Relaxed point defects in BiCuS (P1)

Each is one defect in a periodic cell, named by the atoms that it adds and removes. Nearby atoms may have rearranged, and its site needn't be the most stable one. Unless it was free, the lattice is the bulk crystal's, which may come from another functional.

Pb in place of one Bi atom (Bi15Cu16PbS16, charge -1), relaxed in r2SCAN:
48
Lattice="8.1744 -0.5777 -6.3751 5.2093 6.8724 5.992 5.7702 -10.9893 0.1843" pbc="T T T"
Cu 9.148 -3.001 -4.888
Cu 12.033 -8.484 -4.81
S 16.085 -7.492 -2.773
S 13.221 -2.2 -2.773
Pb 10.392 0.636 -2.77
S 5.068 -2.561 -2.657
S 9.149 -2.38 -2.699
S 12.049 -7.87 -2.625
S 7.974 -8.11 -2.522
Bi 6.173 0.394 -2.42
Bi 9.146 -5.086 -2.335
Bi 13.169 -4.914 -2.348
Cu 12.33 3.522 -1.958
Cu 15.297 -1.971 -1.854
Cu 11.211 -2.184 -1.768
Cu 14.127 -7.693 -1.695
Cu 7.114 -2.347 -1.718
Cu 10.042 -7.853 -1.634
Bi 8.443 0.461 -0.372
Bi 12.276 0.647 -0.26
Bi 15.278 -4.829 -0.154
Bi 7.111 -5.25 -0.064
Bi 3.068 -5.448 0.049
Bi 11.168 -5.023 -0.032
Bi 4.248 0.272 -0.042
Bi 5.882 -10.954 0.153
S 12.334 3.283 0.308
S 15.213 -2.208 0.405
S 8.271 3.046 0.379
S 7.073 -2.641 0.542
S 11.159 -2.401 0.493
S 9.98 -8.094 0.631
S 3.013 -2.826 0.627
S 5.893 -8.324 0.707
Cu 10.289 3.672 1.152
Cu 9.094 -1.989 1.29
Cu 13.181 -1.746 1.254
Cu 6.246 3.441 1.25
Cu 5.041 -2.244 1.415
Cu 7.927 -7.701 1.469
S 6.205 4.056 3.437
S 9.107 -1.33 3.47
Bi 10.227 1.566 3.69
Bi 6.157 1.352 3.849
Bi 9.04 -4.119 3.862
Bi 13.157 -3.934 3.898
Cu 11.142 -1.198 4.436
Cu 8.272 4.27 4.351

Pb in place of one Bi atom (Bi15Cu16PbS16, charge +1), loosely relaxed in r2SCAN:
48
Lattice="8.1744 -0.5777 -6.3751 5.2093 6.8724 5.992 5.7702 -10.9893 0.1843" pbc="T T T"
Bi 11.023 -5.944 -6.176
Cu 9.047 -2.873 -4.898
Cu 12.051 -8.578 -4.82
Pb 10.604 0.606 -2.865
S 16.037 -7.614 -2.805
S 13.07 -2.222 -2.799
S 12.02 -7.902 -2.659
S 9.009 -2.369 -2.692
S 7.9 -8.058 -2.558
S 4.946 -2.547 -2.574
Bi 6.964 0.47 -2.465
Bi 9.061 -5.081 -2.357
Bi 13.266 -4.916 -2.381
Cu 12.256 3.354 -1.961
Cu 15.12 -1.956 -1.907
Cu 11.067 -2.256 -1.773
Cu 9.973 -7.912 -1.665
Cu 14.091 -7.864 -1.7
Cu 7.002 -2.379 -1.679
Bi 4.734 0.235 -0.268
Bi 15.415 -4.771 -0.205
Bi 0.488 0.067 -0.192
Bi 11.179 -5.055 -0.122
Bi 7.05 -5.232 -0.025
Bi 8.914 0.578 0.022
Bi 12.154 0.81 0.089
S 12.219 3.428 0.311
S 15.193 -2.177 0.358
S 8.278 3.128 0.396
S 11.109 -2.435 0.481
S 10.008 -8.23 0.603
S 2.89 -2.768 0.62
S 7.002 -2.655 0.575
S 5.909 -8.37 0.653
Cu 6.222 3.409 1.241
Cu 10.23 3.893 1.22
Cu 9.052 -2.085 1.338
Cu 13.146 -1.873 1.276
Cu 7.95 -7.843 1.447
Cu 4.938 -2.216 1.377
S 6.096 4.06 3.402
S 8.991 -1.393 3.493
Bi 13.57 -3.877 3.718
Bi 10.062 1.626 3.796
Bi 9.255 -4.101 3.862
Bi 5.912 1.413 3.924
Cu 8.11 4.269 4.345
Cu 11.042 -1.169 4.388

Pb in place of one Bi atom (Bi15Cu16PbS16, atomic moments summing to 0.7 μB), loosely relaxed in r2SCAN:
48
Lattice="8.1744 -0.5777 -6.3751 5.2093 6.8724 5.992 5.7702 -10.9893 0.1843" pbc="T T T"
Cu 9.032 -2.844 -4.92
Cu 12.071 -8.623 -4.818
S 16.081 -7.645 -2.829
S 13.074 -2.231 -2.825
S 12.036 -7.971 -2.67
S 9.006 -2.406 -2.704
Pb 10.798 0.584 -2.699
S 7.902 -8.102 -2.586
S 4.954 -2.609 -2.569
Bi 8.997 -5.109 -2.401
Bi 13.256 -4.938 -2.399
Bi 7.106 0.447 -2.22
Cu 12.317 3.399 -2.019
Cu 15.118 -1.943 -1.939
Cu 14.117 -7.793 -1.776
Cu 11.062 -2.282 -1.807
Cu 9.974 -7.956 -1.706
Cu 7.005 -2.417 -1.691
Bi 11.138 -5.056 -0.157
Bi 15.4 -4.734 -0.219
Bi 0.51 0.028 -0.239
Bi 4.771 0.252 -0.196
Bi 15.996 0.943 -0.171
Bi 7.026 -5.278 -0.034
S 12.212 3.465 0.246
S 15.209 -2.12 0.323
Bi 11.935 0.842 0.256
S 8.289 3.345 0.307
S 11.118 -2.424 0.441
S 5.936 -8.398 0.647
S 10.032 -8.178 0.568
S 2.883 -2.747 0.609
S 7.026 -2.689 0.561
Bi 8.677 0.753 0.562
Cu 13.151 -1.857 1.231
Cu 6.24 3.529 1.175
Cu 10.271 3.932 1.225
Cu 9.08 -2.169 1.346
Cu 7.983 -7.854 1.421
Cu 4.966 -2.273 1.362
S 6.14 4.07 3.352
S 9 -1.418 3.48
Bi 13.643 -3.895 3.733
Bi 5.96 1.404 3.704
Bi 9.237 -4.151 3.833
Bi 9.924 1.573 3.864
Cu 8.129 4.23 4.343
Cu 11.047 -1.192 4.383

One interstitial H atom (Bi16Cu16HS16, charge +1), loosely relaxed in r2SCAN:
49
Lattice="8.1744 -0.5777 -6.3751 5.2093 6.8724 5.992 5.7702 -10.9893 0.1843" pbc="T T T"
Cu 9.225 -3.009 -4.882
Cu 12.03 -8.514 -4.82
S 16.456 -7.619 -2.791
S 13.222 -2.202 -2.787
S 11.751 -7.767 -2.7
S 5.164 -2.471 -2.668
S 9.199 -2.314 -2.732
S 7.824 -8.031 -2.559
Bi 10.46 0.488 -2.633
Bi 6.193 0.441 -2.491
Bi 13.163 -4.893 -2.371
Bi 9.152 -5.077 -2.32
H 15.368 -7.493 -1.974
Cu 11.225 -2.134 -1.779
Cu 15.235 -1.951 -1.847
Cu 7.208 -2.294 -1.727
Cu 9.799 -7.883 -1.572
Cu 13.097 -7.715 -1.042
Bi 8.425 0.383 -0.394
Bi 12.399 0.669 -0.269
Bi 15.313 -4.819 -0.174
Bi 4.308 0.286 -0.075
Bi 3.118 -5.385 0.031
Bi 7.122 -5.181 -0.019
Bi 11.197 -4.99 -0.046
Bi 5.961 -10.891 0.168
S 12.403 3.295 0.349
S 15.204 -2.22 0.408
S 7.1 -2.588 0.529
S 11.149 -2.372 0.485
S 3.064 -2.784 0.609
S 8.41 2.941 0.565
S 5.893 -8.269 0.726
S 9.99 -8.094 0.672
Cu 10.389 3.827 1.138
Cu 6.29 3.47 1.2
Cu 9.115 -1.964 1.316
Cu 13.182 -1.823 1.275
Cu 5.085 -2.231 1.409
Cu 7.914 -7.72 1.47
S 6.357 4.141 3.38
S 9.04 -1.304 3.492
Bi 10.304 1.655 3.698
Bi 6.246 1.416 3.806
Bi 9.132 -3.987 3.865
Bi 13.183 -3.865 3.874
Cu 8.39 4.317 4.346
Cu 11.046 -1.142 4.455
Cu 4.467 4.145 4.531

One interstitial H atom (Bi16Cu16HS16, charge -1), loosely relaxed in r2SCAN:
49
Lattice="8.1744 -0.5777 -6.3751 5.2093 6.8724 5.992 5.7702 -10.9893 0.1843" pbc="T T T"
Bi 8.312 -0.397 -6.071
Cu 12.088 -8.627 -4.923
Cu 9.174 -3.088 -4.92
S 12.031 -7.834 -2.8
S 13.175 -2.144 -2.842
S 16.05 -7.774 -2.71
S 5.049 -2.624 -2.718
S 9.124 -2.518 -2.734
Bi 5.991 0.428 -2.671
S 8.003 -8.339 -2.536
Bi 13.091 -4.872 -2.516
Bi 9.891 0.552 -2.34
Bi 9.149 -5.204 -2.102
Cu 12.326 3.451 -2.011
Cu 14.003 -7.572 -1.788
Cu 7.074 -2.301 -1.825
Cu 11.156 -2.102 -1.842
Cu 10.088 -7.983 -1.713
Bi 8.512 -10.835 -1.527
Bi 15.38 -4.907 -0.457
Bi 12.236 0.68 -0.275
Bi 7.816 0.55 -0.057
Bi 11.346 -4.883 0.009
Bi 3.033 -5.439 0.056
Bi 6.994 -5.165 0.115
S 15.262 -2.304 0.29
S 8.224 3.196 0.292
S 12.34 3.314 0.258
S 7.107 -2.513 0.45
S 11.203 -2.257 0.422
S 5.977 -8.153 0.597
S 10.015 -7.814 0.559
S 3.037 -2.794 0.565
Bi 4.41 0.562 0.917
Cu 10.285 3.719 1.07
Cu 6.275 3.717 1.238
Cu 9.13 -1.939 1.251
Cu 13.283 -1.949 1.266
Cu 5.071 -2.297 1.384
Cu 7.975 -7.573 1.46
H 2.939 0.724 2.14
S 9.099 -1.418 3.447
S 6.188 4.096 3.437
Bi 10.253 1.536 3.723
Bi 6.094 1.41 3.775
Bi 9.495 -4.1 3.867
Cu 11.157 -1.244 4.325
Cu 8.265 4.19 4.309
Cu 7.065 -1.353 4.421

One interstitial H atom (Bi16Cu16HS16, atomic moments summing to 0.7 μB), loosely relaxed in r2SCAN:
49
Lattice="8.1744 -0.5777 -6.3751 5.2093 6.8724 5.992 5.7702 -10.9893 0.1843" pbc="T T T"
Cu 12.059 -8.557 -4.88
Cu 9.109 -3.066 -4.943
S 9.064 -2.459 -2.756
S 13.137 -2.159 -2.809
S 12.009 -7.857 -2.732
S 16.018 -7.745 -2.717
S 5.013 -2.602 -2.695
S 8 -8.256 -2.571
Bi 6.168 0.417 -2.628
Bi 13.267 -4.866 -2.503
Bi 9.935 0.581 -2.39
Bi 9.188 -5.166 -2.301
Cu 12.283 3.486 -2.001
Cu 15.207 -1.956 -1.935
Cu 7.038 -2.368 -1.779
Cu 11.082 -2.123 -1.831
Bi 8.702 -10.781 -1.683
Cu 10.054 -7.98 -1.652
Cu 14.006 -7.646 -1.736
Bi 15.522 -4.881 -0.423
Bi 12.163 0.687 -0.211
Bi 11.363 -4.938 -0.123
Bi 7.115 -5.201 -0.046
Bi 7.836 0.563 0.024
Bi 3.031 -5.417 0.077
Bi 0.35 0.162 0.079
S 15.262 -2.303 0.315
S 8.177 3.197 0.333
S 12.268 3.307 0.271
S 11.179 -2.335 0.425
S 7.083 -2.563 0.481
S 5.936 -8.21 0.619
S 9.988 -7.831 0.607
S 3.004 -2.794 0.592
Bi 4.43 0.555 0.902
Cu 10.23 3.761 1.092
Cu 9.115 -2 1.28
Cu 13.255 -1.971 1.256
Cu 6.242 3.718 1.283
Cu 7.923 -7.558 1.447
Cu 5.056 -2.304 1.413
H 2.969 0.695 2.144
S 9.076 -1.383 3.453
S 6.155 4.095 3.481
Bi 10.222 1.546 3.712
Bi 9.506 -4.078 3.799
Bi 6.058 1.423 3.871
Cu 11.149 -1.261 4.329
Cu 8.242 4.232 4.324

One interstitial F atom (Bi16Cu16FS16, charge -1), relaxed in r2SCAN:
49
Lattice="8.1744 -0.5777 -6.3751 5.2093 6.8724 5.992 5.7702 -10.9893 0.1843" pbc="T T T"
Bi 8.336 -0.443 -6.197
Cu 9.186 -3.013 -4.888
Cu 12.012 -8.434 -4.821
S 13.214 -2.114 -2.852
S 5.052 -2.519 -2.697
S 9.162 -2.451 -2.696
S 11.995 -7.812 -2.633
S 16.088 -7.773 -2.637
S 7.944 -8.115 -2.513
Bi 13.18 -4.869 -2.525
Bi 6.286 0.426 -2.471
Bi 9.114 -5.145 -2.323
Bi 10.315 0.548 -2.309
Cu 15.24 -1.961 -1.866
Cu 12.388 3.48 -1.946
Cu 7.1 -2.34 -1.8
Cu 11.244 -2.229 -1.786
Cu 14.039 -7.625 -1.72
Cu 10.005 -7.903 -1.576
Bi 15.189 -4.827 -0.187
Bi 4.262 0.196 -0.178
Bi 3.13 -5.471 -0.067
Bi 11.205 -5.067 -0.098
Bi 8.226 0.483 -0.074
Bi 12.408 0.7 -0.091
Bi 7.169 -5.19 0.033
S 12.344 3.332 0.321
S 15.202 -2.206 0.399
S 8.24 3.112 0.361
S 7.082 -2.575 0.474
S 11.171 -2.443 0.468
S 3.023 -2.867 0.605
S 5.9 -8.217 0.723
S 9.963 -8.203 0.675
Cu 10.273 3.687 1.13
Cu 6.203 3.479 1.239
Cu 9.12 -2.102 1.324
Cu 13.172 -1.84 1.286
F 9.237 -4.899 1.432
Cu 5.05 -2.219 1.36
Cu 7.945 -7.801 1.556
S 6.211 4.1 3.421
S 9.091 -1.455 3.507
Bi 10.332 1.604 3.625
Bi 6.113 1.366 3.839
Bi 13.02 -3.944 3.909
Bi 9.16 -4.154 4
Cu 8.278 4.313 4.348
Cu 11.119 -1.171 4.438

One interstitial F atom (Bi16Cu16FS16, charge +1), loosely relaxed in r2SCAN:
49
Lattice="8.1744 -0.5777 -6.3751 5.2093 6.8724 5.992 5.7702 -10.9893 0.1843" pbc="T T T"
Cu 9.051 -2.985 -4.945
Cu 12.098 -8.648 -4.844
S 13.099 -2.171 -2.811
S 11.991 -7.934 -2.699
S 15.968 -7.754 -2.734
S 8.99 -2.429 -2.743
S 7.934 -8.141 -2.605
S 4.937 -2.574 -2.593
Bi 13.387 -4.866 -2.45
Bi 6.723 0.415 -2.466
Bi 10.027 0.593 -2.434
Bi 9.196 -5.12 -2.305
Bi 8.759 -10.721 -2.084
Cu 12.198 3.495 -1.972
Cu 11.045 -2.155 -1.864
Cu 15.154 -1.942 -1.92
Cu 9.977 -7.984 -1.672
Cu 13.978 -7.771 -1.686
Cu 6.99 -2.424 -1.711
Bi 15.632 -4.797 -0.35
Bi 0.653 0.057 -0.2
Bi 11.364 -4.92 -0.139
Bi 7.125 -5.244 -0.036
Bi 12.069 0.782 -0.012
Bi 2.955 -5.426 0.098
S 15.254 -2.24 0.331
Bi 8.167 0.696 0.314
S 12.193 3.391 0.303
S 11.144 -2.316 0.395
Bi 4.631 0.474 0.424
S 8.175 3.328 0.385
S 7.052 -2.618 0.538
S 10.02 -7.911 0.602
S 5.962 -8.398 0.652
S 2.951 -2.837 0.657
Cu 13.21 -1.897 1.232
Cu 10.207 3.872 1.193
Cu 9.096 -2.058 1.313
Cu 6.2 3.765 1.326
Cu 7.941 -7.705 1.45
Cu 5.003 -2.323 1.426
F 2.762 0.488 1.691
S 9.032 -1.366 3.464
S 6.082 4.122 3.523
Bi 9.536 -4.052 3.726
Bi 10.166 1.576 3.758
Bi 5.927 1.439 3.963
Cu 11.087 -1.253 4.381
Cu 8.143 4.295 4.396

One interstitial Al atom (AlBi16Cu16S16, charge +3), relaxed in r2SCAN:
49
Lattice="8.1744 -0.5777 -6.3751 5.2093 6.8724 5.992 5.7702 -10.9893 0.1843" pbc="T T T"
Bi 11.07 -5.858 -6.095
Cu 9.17 -2.918 -4.921
Cu 12.097 -8.488 -4.747
S 9.068 -2.285 -2.768
S 13.185 -2.195 -2.828
S 7.89 -8.025 -2.676
S 11.909 -7.97 -2.577
S 5.032 -2.761 -2.611
S 16.029 -7.565 -2.542
Bi 9.051 -5.057 -2.426
Bi 9.924 0.518 -2.442
Bi 13.648 -4.817 -2.341
Bi 6.026 0.418 -2.171
Cu 15.252 -2.153 -1.959
Cu 12.546 2.84 -2.001
Cu 7.072 -2.373 -1.763
Cu 11.131 -2.059 -1.846
Cu 13.935 -7.778 -1.716
Cu 9.86 -7.839 -1.647
Al 11.06 4.724 -0.976
Bi 12.282 0.425 -0.484
Bi 11.317 -5.079 -0.373
Bi 7.299 -5.031 0.106
Bi 8.152 0.555 0.093
Bi 3.924 0.45 0.244
S 15.319 -2.003 0.295
S 12.347 3.237 0.287
S 11.199 -2.513 0.392
Bi 0.578 0.31 0.353
S 8.238 3.205 0.361
Bi 14.941 -4.628 0.526
S 3.005 -2.62 0.526
S 7.106 -2.401 0.49
S 9.87 -7.93 0.634
S 5.95 -8.077 0.721
Cu 13.226 -1.785 1.131
Cu 6.176 3.59 1.126
Cu 10.288 3.586 1.195
Cu 9.196 -2.13 1.307
Cu 5.053 -2.195 1.372
Cu 7.927 -7.411 1.584
S 6.183 4.15 3.307
S 9.125 -1.675 3.512
Bi 10.127 -4.139 3.641
Bi 13.272 -3.836 3.633
Bi 6.318 1.375 3.747
Bi 10.269 1.5 4.043
Cu 8.189 4.282 4.251
Cu 11.155 -1.331 4.458

One interstitial Al atom (AlBi16Cu16S16, charge +1), loosely relaxed in r2SCAN:
49
Lattice="8.1744 -0.5777 -6.3751 5.2093 6.8724 5.992 5.7702 -10.9893 0.1843" pbc="T T T"
Bi 8.564 -0.127 -5.275
Cu 11.925 -8.255 -4.895
Cu 9.288 -3.137 -4.924
S 13.199 -2.336 -2.912
S 9.148 -2.695 -2.758
S 11.883 -7.98 -2.671
S 15.97 -7.944 -2.734
S 4.988 -2.644 -2.742
S 7.807 -8.324 -2.512
Bi 13.765 -4.965 -2.518
Bi 6.102 0.35 -2.432
Bi 10.456 0.396 -2.281
Cu 12.209 3.572 -2.07
Cu 15.208 -2.073 -1.965
Cu 7.075 -2.534 -1.907
Cu 11.215 -2.373 -1.903
Cu 13.927 -7.802 -1.807
Bi 10.121 -5.146 -1.79
Cu 9.859 -7.95 -1.713
Al 17.341 -5.369 -0.318
Bi 3.371 -5.45 -0.226
Bi 7.506 -5.177 -0.137
Bi 8.223 0.496 -0.144
Bi 12.621 0.766 -0.125
Bi 4.207 0.32 0.035
S 12.361 3.521 0.222
S 11.141 -2.083 0.343
S 15.122 -2.004 0.283
S 8.214 3.155 0.265
Bi 14.597 -4.616 0.437
S 7.101 -2.561 0.366
S 9.915 -8.007 0.55
S 3.075 -2.872 0.458
S 5.791 -7.993 0.623
Cu 10.229 3.842 1.023
Bi 11.248 -4.646 1.119
Cu 9.076 -1.897 1.194
Cu 13.148 -1.618 1.249
Cu 6.188 3.421 1.193
Cu 5.079 -2.321 1.279
Cu 7.882 -7.605 1.396
Bi 8.742 -4.324 3.289
S 9.012 -1.619 3.419
S 6.088 3.976 3.37
Bi 10.707 1.572 3.508
Bi 6.252 1.28 3.752
Cu 8.142 4.345 4.212
Bi 12.69 -3.98 4.41
Cu 10.982 -1.334 4.372

One interstitial Li atom (Bi16Cu16LiS16, charge +1), relaxed in r2SCAN:
49
Lattice="8.1744 -0.5777 -6.3751 5.2093 6.8724 5.992 5.7702 -10.9893 0.1843" pbc="T T T"
Cu 9.164 -2.98 -4.882
Cu 12.001 -8.41 -4.821
S 13.178 -2.115 -2.841
S 16.138 -7.701 -2.692
S 9.117 -2.321 -2.716
S 7.929 -8.001 -2.576
S 12.016 -7.787 -2.643
S 5.044 -2.555 -2.646
Bi 13.324 -4.834 -2.499
Bi 6.277 0.481 -2.53
Bi 10.276 0.552 -2.464
Bi 9.02 -5.045 -2.434
Cu 15.21 -1.933 -1.896
Cu 14.078 -7.629 -1.756
Cu 11.183 -2.173 -1.784
Cu 12.416 3.422 -1.837
Cu 9.986 -7.791 -1.67
Cu 7.097 -2.319 -1.74
Bi 11.224 -5.045 -0.329
Bi 4.228 0.19 -0.287
Bi 8.248 0.492 -0.18
Bi 12.38 0.658 -0.248
Bi 2.993 -5.387 0.034
Bi 7.142 -5.158 -0.015
Bi 15.115 -4.741 0.019
Bi 0.267 0.174 0.155
S 8.285 3.114 0.327
S 15.179 -2.106 0.383
S 12.335 3.283 0.38
S 7.08 -2.554 0.53
S 11.136 -2.478 0.468
S 9.948 -8.169 0.591
S 2.986 -2.772 0.572
S 5.869 -8.19 0.696
Cu 13.13 -1.786 1.242
Cu 6.242 3.407 1.174
Cu 10.285 3.644 1.187
Cu 5.024 -2.183 1.352
Cu 9.124 -2.107 1.36
Cu 7.915 -7.796 1.497
Li 9.898 -6.303 2.263
S 6.17 4.145 3.357
S 9.084 -1.477 3.539
Bi 12.994 -3.849 3.79
Bi 6.138 1.351 3.76
Bi 10.253 1.616 3.76
Bi 9.075 -4.078 4.219
Cu 8.22 4.416 4.306
Cu 11.14 -1.163 4.419

One interstitial Li atom (Bi16Cu16LiS16, charge -1), loosely relaxed in r2SCAN:
49
Lattice="8.1744 -0.5777 -6.3751 5.2093 6.8724 5.992 5.7702 -10.9893 0.1843" pbc="T T T"
Bi 10.946 -5.927 -6.098
Bi 8.162 -0.375 -5.965
Cu 9.296 -3 -4.965
Cu 12.142 -8.444 -4.904
S 13.247 -2.256 -2.875
S 16.204 -7.82 -2.78
S 9.172 -2.476 -2.781
S 12.092 -7.953 -2.714
S 5.105 -2.703 -2.691
S 8.023 -8.173 -2.643
Bi 13.159 -4.936 -2.451
Bi 10.033 0.475 -2.541
Bi 5.927 0.357 -2.362
Bi 8.793 -5.157 -2.323
Cu 14.149 -7.657 -1.864
Cu 7.14 -2.246 -1.861
Cu 11.219 -2.104 -1.914
Cu 12.45 3.325 -1.916
Cu 10.06 -7.737 -1.795
Bi 11.051 -4.992 -0.21
Bi 12.083 0.631 -0.179
Bi 8.062 0.512 -0.112
Bi 14.941 -4.758 0.082
Bi 3.98 0.319 0.111
Bi 6.971 -5.096 0.215
S 8.409 3.185 0.215
S 11.264 -2.364 0.337
S 15.317 -2.088 0.258
S 12.456 3.326 0.291
S 7.205 -2.435 0.404
S 5.986 -8.112 0.535
S 10.096 -7.977 0.476
S 3.123 -2.679 0.472
Cu 6.406 3.51 1.121
Cu 10.415 3.662 1.111
Cu 13.291 -1.796 1.152
Cu 5.169 -2.152 1.296
Cu 9.262 -2.039 1.256
Cu 8.024 -7.735 1.372
Li 9.982 -6.262 2.26
S 6.24 4.022 3.334
S 9.149 -1.581 3.458
Bi 6.009 1.303 3.889
Bi 12.852 -3.944 4.039
Bi 10.075 1.526 3.964
Bi 8.955 -4.143 4.228
Cu 8.285 4.434 4.208
Cu 11.202 -1.148 4.253
Cu 7.114 -1.365 4.367

One interstitial Li atom (Bi16Cu16LiS16, atomic moments summing to 0.6 μB), loosely relaxed in r2SCAN:
49
Lattice="8.1744 -0.5777 -6.3751 5.2093 6.8724 5.992 5.7702 -10.9893 0.1843" pbc="T T T"
Bi 11.021 -5.939 -6.218
Bi 8.303 -0.357 -6.01
Cu 12.063 -8.417 -4.875
Cu 9.226 -3.014 -4.929
S 13.21 -2.18 -2.871
S 9.145 -2.425 -2.757
S 12.055 -7.88 -2.689
S 16.179 -7.782 -2.748
S 5.073 -2.675 -2.676
S 7.978 -8.106 -2.633
Bi 13.268 -4.881 -2.504
Bi 10.132 0.503 -2.536
Bi 8.86 -5.124 -2.369
Bi 6.096 0.402 -2.443
Cu 11.202 -2.152 -1.857
Cu 12.447 3.345 -1.891
Cu 10.021 -7.769 -1.753
Cu 14.121 -7.641 -1.84
Cu 7.116 -2.304 -1.82
Bi 11.141 -5.051 -0.31
Bi 12.244 0.61 -0.266
Bi 4.093 0.264 -0.085
Bi 8.152 0.512 -0.15
Bi 14.981 -4.746 0.076
Bi 7.071 -5.087 0.162
S 8.356 3.164 0.243
S 15.248 -2.091 0.297
S 12.403 3.28 0.319
S 11.204 -2.451 0.389
S 7.149 -2.435 0.449
S 10.021 -8.052 0.515
S 3.054 -2.705 0.505
S 5.926 -8.089 0.594
Cu 6.332 3.497 1.113
Cu 10.362 3.624 1.139
Cu 13.209 -1.799 1.174
Cu 5.096 -2.141 1.308
Cu 9.21 -2.106 1.312
Cu 7.971 -7.729 1.414
Li 9.947 -6.256 2.255
S 6.211 4.081 3.323
S 9.121 -1.591 3.504
Bi 6.09 1.32 3.785
Bi 12.874 -3.91 3.94
Bi 10.179 1.541 3.923
Cu 8.253 4.421 4.242
Bi 9.024 -4.154 4.291
Cu 11.18 -1.191 4.32
Cu 7.078 -1.379 4.399

One interstitial Na atom (Bi16Cu16NaS16, charge +1), loosely relaxed in r2SCAN:
49
Lattice="8.1744 -0.5777 -6.3751 5.2093 6.8724 5.992 5.7702 -10.9893 0.1843" pbc="T T T"
Bi 8.613 -0.2 -5.773
Cu 9.191 -3.001 -4.879
Cu 11.996 -8.3 -4.845
S 13.174 -2.138 -2.841
S 16.112 -7.762 -2.682
S 5.043 -2.612 -2.657
S 9.138 -2.36 -2.71
S 7.897 -8.065 -2.582
S 11.996 -7.816 -2.637
Bi 9.015 -5.068 -2.617
Bi 13.678 -4.799 -2.553
Bi 6.272 0.474 -2.591
Bi 10.31 0.529 -2.408
Cu 15.199 -1.991 -1.901
Cu 12.405 3.414 -1.902
Cu 14.061 -7.682 -1.766
Cu 7.098 -2.333 -1.771
Cu 9.945 -7.841 -1.673
Cu 11.198 -2.29 -1.717
Bi 11.372 -5.249 -0.693
Bi 4.249 0.18 -0.298
Bi 8.211 0.466 -0.186
Bi 12.417 0.688 -0.188
Bi 7.206 -5.159 -0.121
Bi 3.02 -5.365 0.032
Bi 14.952 -4.669 0.298
S 8.287 3.084 0.32
S 12.351 3.349 0.326
S 15.156 -2.014 0.388
S 3.012 -2.752 0.548
S 11.145 -2.743 0.507
S 7.106 -2.562 0.499
S 9.963 -8.201 0.592
S 5.893 -7.965 0.686
Cu 6.241 3.385 1.161
Cu 10.292 3.61 1.168
Cu 5.056 -2.19 1.347
Cu 13.075 -1.881 1.251
Cu 9.156 -2.334 1.428
Cu 7.979 -7.763 1.514
Na 9.906 -5.527 2.058
S 6.178 4.11 3.333
S 9.082 -1.73 3.612
Bi 10.255 1.564 3.744
Bi 6.147 1.342 3.781
Bi 12.85 -3.884 3.981
Cu 8.205 4.422 4.275
Cu 11.112 -1.198 4.408
Bi 9.17 -4.191 4.792

One interstitial Na atom (Bi16Cu16NaS16, charge -1), loosely relaxed in r2SCAN:
49
Lattice="8.1744 -0.5777 -6.3751 5.2093 6.8724 5.992 5.7702 -10.9893 0.1843" pbc="T T T"
Cu 9.3 -2.749 -5.107
Cu 12.216 -8.619 -4.875
Na 9.124 0.34 -3.924
S 9.229 -2.441 -2.881
S 13.245 -2.336 -2.898
S 16.123 -7.939 -2.812
S 5.112 -2.774 -2.752
S 7.997 -8.175 -2.67
S 12.082 -8.214 -2.671
Bi 9.008 -5.082 -2.269
Bi 13.037 -4.986 -2.214
Cu 7.176 -2.367 -1.951
Cu 14.119 -7.774 -1.876
Cu 11.232 -1.968 -1.93
Cu 10.044 -7.9 -1.838
Bi 6.545 0.311 -1.552
Bi 10.079 0.441 -0.908
Bi 15.255 -4.77 -0.141
Bi 7.001 -5.074 0.111
Bi 3.844 0.292 0.083
S 12.445 3.524 0.133
Bi 10.973 -4.921 0.164
S 15.401 -2.081 0.184
S 8.335 3.366 0.204
S 7.18 -2.391 0.312
S 11.314 -2.269 0.325
S 10.019 -7.993 0.427
S 3.126 -2.734 0.421
S 6.004 -8.305 0.503
Bi 12.623 0.965 0.74
Cu 10.4 3.837 1.016
Cu 13.398 -1.857 1.134
Cu 9.269 -1.613 1.059
Cu 6.259 3.594 1.055
Bi 7.845 0.837 1.238
Cu 8.003 -7.664 1.331
Cu 5.148 -2.174 1.265
S 9.107 -1.625 3.333
S 6.228 3.856 3.291
Bi 13.374 -4.033 3.534
Bi 8.712 -4.37 3.587
Bi 10.197 1.491 3.721
Bi 5.683 1.257 4.082
Cu 8.271 4.159 4.147
Cu 11.143 -1.371 4.231
Cu 4.195 4.1 4.234
Cu 7.112 -1.199 4.307
Bi 11.126 -4.179 5.565
Bi 8.038 1.467 6.073

One interstitial Na atom (Bi16Cu16NaS16, atomic moments summing to 0.8 μB), loosely relaxed in r2SCAN:
49
Lattice="8.1744 -0.5777 -6.3751 5.2093 6.8724 5.992 5.7702 -10.9893 0.1843" pbc="T T T"
Bi 11.076 -5.962 -6.19
Bi 8.212 -0.268 -5.725
Cu 9.121 -2.967 -4.997
Cu 12.016 -8.399 -4.885
Bi 13.16 -5.019 -2.928
S 13.195 -2.267 -2.947
S 10.269 2.877 -2.879
S 9.073 -2.537 -2.798
S 7.976 -8.224 -2.723
S 11.977 -7.949 -2.682
S 5.029 -2.833 -2.658
Bi 8.996 -5.157 -2.258
Cu 12.332 3.342 -2.108
Cu 11.158 -2.164 -1.995
Cu 9.966 -7.884 -1.751
Cu 13.995 -7.848 -1.801
Cu 7.057 -2.312 -1.835
Bi 6.295 0.415 -1.692
Bi 9.925 0.422 -1.732
Na 15.748 -5.681 -1.266
Bi 11.42 -5.037 -0.401
Bi 12.374 0.721 0.063
Bi 7.137 -5.02 0.241
S 15.281 -2.188 0.193
Bi 3.75 0.395 0.168
S 12.307 3.411 0.151
S 11.208 -2.429 0.268
S 8.252 3.424 0.27
S 2.945 -2.681 0.424
S 7.09 -2.344 0.409
S 5.868 -8.001 0.537
S 9.881 -7.92 0.505
Bi 8.236 0.806 0.918
Cu 13.24 -1.93 1.072
Cu 6.154 3.668 1.058
Cu 10.317 3.722 1.119
Cu 4.973 -2.175 1.234
Cu 9.187 -2.135 1.211
Cu 7.881 -7.647 1.438
Bi 16.146 -4.413 1.551
S 6.16 3.918 3.299
S 9.159 -1.793 3.431
Bi 13.427 -4.029 3.508
Bi 10.325 -4.265 3.851
Bi 6.016 1.198 3.875
Bi 10.244 1.383 3.951
Cu 8.184 4.187 4.177
Cu 7.089 -1.684 4.301
Cu 11.192 -1.326 4.276
